Relaxed structures: I4/mmm Sr4As2O(001) on P42/mnm SnO2(100)

2 cells of Sr4As2O(001) on 3 of SnO2(100), with [010] along [010]; the film is strained by −0.7% and −1.8% in the plane and +0.7% along its normal. The learned potential PET-MAD placed the film on the substrate, for up to three pairs of terminations. DFT then relaxed up to 6 Å on each side of the interface, with the rest of the substrate held and the rest of the film rigid, and the same atoms of each slab alone.

The interface (12 As, 54 O, 24 Sn and 24 Sr atoms), relaxed in r2SCAN+rVV10:
114
Lattice="0 4.7519 0 -9.6145 0 0 0 0 57.6" pbc="T T F"
O -6.41 1.725 7.118
O -3.206 1.725 7.118
O -0.001 1.725 7.118
Sn -8.013 2.321 8.153
Sn -4.808 2.321 8.153
Sn -1.603 2.321 8.153
O -6.41 3.425 9.012
O -3.205 3.425 9.012
O 0 3.425 9.012
O -8.013 0.973 9.67
O -4.809 0.973 9.67
O -1.604 0.973 9.67
Sn -6.411 0.005 10.554
Sn -3.206 0.005 10.554
Sn -0.001 0.005 10.554
O -8.013 3.822 11.462
O -4.809 3.822 11.462
O -1.604 3.822 11.462
O -6.41 1.451 12.014
O -3.205 1.451 12.014
O 0 1.451 12.014
Sn -8.012 2.376 12.926
Sn -4.807 2.376 12.926
Sn -1.602 2.376 12.926
O -6.41 3.3 13.85
O -3.205 3.3 13.85
O 0 3.3 13.85
O -8.012 0.923 14.379
O -4.807 0.923 14.379
O -1.602 0.923 14.379
Sn -6.41 0 15.302
Sn -3.205 0 15.302
Sn 0 0 15.302
O -8.012 3.828 16.226
O -4.807 3.828 16.226
O -1.602 3.828 16.226
O -6.41 1.452 16.755
O -3.205 1.452 16.755
O 0 1.452 16.755
Sn -8.012 2.376 17.678
Sn -4.807 2.376 17.678
Sn -1.602 2.376 17.678
O -6.41 3.3 18.602
O -3.205 3.3 18.602
O 0 3.3 18.602
O -8.012 0.923 19.131
O -4.807 0.923 19.131
O -1.602 0.923 19.131
Sn -6.41 0 20.054
Sn -3.205 0 20.054
Sn 0 0 20.054
O -4.818 3.799 20.909
O -1.589 3.802 20.933
O -8.018 3.811 20.975
O -9.59 1.437 21.569
O -6.456 1.421 21.561
O -3.195 1.377 21.566
Sn -4.841 2.374 22.355
Sn -1.56 2.399 22.424
Sn -8.034 2.433 22.536
O -3.222 3.38 23.1
O -6.38 3.418 23.276
O -0.03 3.431 23.385
O -4.821 1.121 23.983
O -1.608 1.111 24.03
O -8.009 1.095 24.131
Sn -3.22 4.725 24.531
Sn -6.375 4.726 24.85
Sn -0.06 0.003 25.074
O -4.689 3.837 25.602
O -1.817 3.803 25.623
O -7.962 3.777 25.656
Sr -3.221 3.051 27.403
Sr -7.742 2.927 27.753
As -0.519 0.757 28.039
As -5.5 0.74 28.244
Sr -3.045 0.736 30.341
Sr -0.643 3.123 30.351
Sr -7.838 0.722 30.485
Sr -5.431 3.124 30.48
O -7.853 3.099 30.57
O -3.029 3.111 30.572
As -5.44 0.735 32.608
As -0.633 0.735 32.608
Sr -7.844 3.111 33.216
Sr -3.037 3.111 33.216
Sr -5.44 0.735 35.732
Sr -0.633 0.735 35.732
As -7.844 3.111 36.341
As -3.037 3.111 36.341
Sr -7.843 0.735 38.581
O -5.44 0.735 38.58
Sr -3.036 0.735 38.581
O -0.632 0.735 38.58
Sr -5.441 3.111 38.579
Sr -0.634 3.111 38.579
As -7.844 3.111 40.819
As -3.037 3.111 40.819
Sr -5.44 0.735 41.428
Sr -0.633 0.735 41.428
Sr -7.844 3.111 43.944
Sr -3.037 3.111 43.944
As -5.44 0.736 44.552
As -0.633 0.736 44.552
Sr -7.849 0.735 46.823
Sr -3.042 0.735 46.823
Sr -5.442 3.113 46.837
Sr -0.634 3.113 46.837
O -7.845 3.11 46.967
O -3.037 3.11 46.967
As -5.443 0.731 49.044
As -0.635 0.731 49.044
Sr -7.844 3.118 49.586
Sr -3.037 3.118 49.586

The strained slab of I4/mmm Sr4As2O(001) alone (12 As, 6 O and 24 Sr atoms), relaxed in r2SCAN+rVV10:
42
Lattice="0 4.7519 0 -9.6145 0 0 0 0 35.84" pbc="T T F"
Sr -7.993 3.697 6.934
Sr -3.186 3.697 6.934
As -5.589 1.32 7.449
As -0.784 1.32 7.449
O -7.994 3.696 9.515
O -3.186 3.696 9.524
Sr -7.995 1.32 9.669
Sr -3.187 1.32 9.672
Sr -5.59 3.695 9.656
Sr -0.783 3.696 9.656
As -5.591 1.32 11.949
As -0.783 1.32 11.949
Sr -7.994 3.696 12.558
Sr -3.187 3.696 12.558
Sr -5.59 1.32 15.074
Sr -0.783 1.32 15.074
As -7.994 3.696 15.682
As -3.187 3.696 15.682
Sr -7.993 1.32 17.922
O -5.59 1.32 17.922
Sr -3.186 1.32 17.922
O -0.783 1.32 17.922
Sr -5.591 3.696 17.92
Sr -0.784 3.696 17.92
As -7.994 3.696 20.16
As -3.187 3.696 20.16
Sr -5.59 1.32 20.769
Sr -0.783 1.32 20.769
Sr -7.994 3.696 23.285
Sr -3.187 3.696 23.285
As -5.591 1.32 23.893
As -0.783 1.32 23.893
Sr -8 1.32 26.164
Sr -3.192 1.32 26.164
Sr -5.592 3.697 26.178
Sr -0.785 3.697 26.178
O -7.995 3.695 26.309
O -3.188 3.695 26.309
As -5.593 1.316 28.386
As -0.786 1.316 28.386
Sr -7.994 3.702 28.927
Sr -3.187 3.702 28.927
